Relaxed surfaces of Ta6IrNi11Te12 (Cm)

Miller indices refer to the conventional cell with roughly a = 17.8 Å, b = 10.7 Å, c = 6.4 Å, beta = 102.9°. A slab's termination, or an adsorbate's site, needn't be the most stable one. Unless it was free, the lattice is the bulk crystal's, which may come from another functional.

A (100) slab (2 Ir, 22 Ni, 12 Ta and 24 Te atoms), relaxed in r2SCAN+rVV10 with the first 24 atoms held:
60
Lattice="6.4774 0 0 0 10.6362 0 0 0 29.0621" pbc="T T F"
Ni 6.121 3.523 11.348
Ni 6.121 7.113 11.348
Ni 3.583 0 11.358
Ni 3.604 3.589 11.365
Ni 3.604 7.047 11.365
Ni 6.087 0 11.492
Te 4.812 1.789 12.705
Te 4.886 5.318 12.693
Te 4.812 8.847 12.705
Te 1.633 0 12.934
Te 1.62 3.552 12.914
Te 1.62 7.084 12.914
Te 0.312 5.318 16.128
Te 0.381 1.775 16.215
Te 0.381 8.861 16.215
Te 3.696 3.51 16.337
Te 3.696 7.126 16.337
Te 3.672 0 16.427
Ni 2.374 1.755 17.729
Ni 4.908 5.318 17.728
Ni 2.374 8.881 17.729
Ni 4.876 1.797 17.775
Ir 2.352 5.318 17.786
Ni 4.876 8.839 17.775
Te 4.799 0 7.441
Te 4.866 3.545 7.528
Te 4.866 7.092 7.528
Te 1.688 1.81 7.663
Te 1.688 8.826 7.663
Te 1.66 5.318 7.752
Ni 2.913 0 9.04
Ir 0.356 0 9.117
Ni 2.879 3.522 9.092
Ni 0.374 3.561 9.06
Ni 0.374 7.075 9.06
Ni 2.879 7.114 9.092
Ta 4.85 1.763 9.796
Ta 4.861 5.318 9.773
Ta 4.85 8.873 9.796
Ta 1.621 1.781 10.657
Ta 1.622 5.318 10.653
Ta 1.621 8.855 10.657
Ta 0.378 0 18.457
Ta 0.367 3.555 18.481
Ta 0.367 7.081 18.481
Ta 3.616 0 19.336
Ta 3.616 3.536 19.34
Ta 3.616 7.1 19.34
Ni 5.601 1.722 20.048
Ni 1.642 1.795 20.018
Ni 5.58 5.318 20.04
Ni 1.642 8.841 20.018
Ni 5.601 8.914 20.048
Ni 1.607 5.318 20.163
Te 0.425 0 21.375
Te 0.34 3.526 21.38
Te 0.34 7.11 21.38
Te 3.611 1.767 21.599
Te 3.624 5.318 21.618
Te 3.611 8.869 21.599
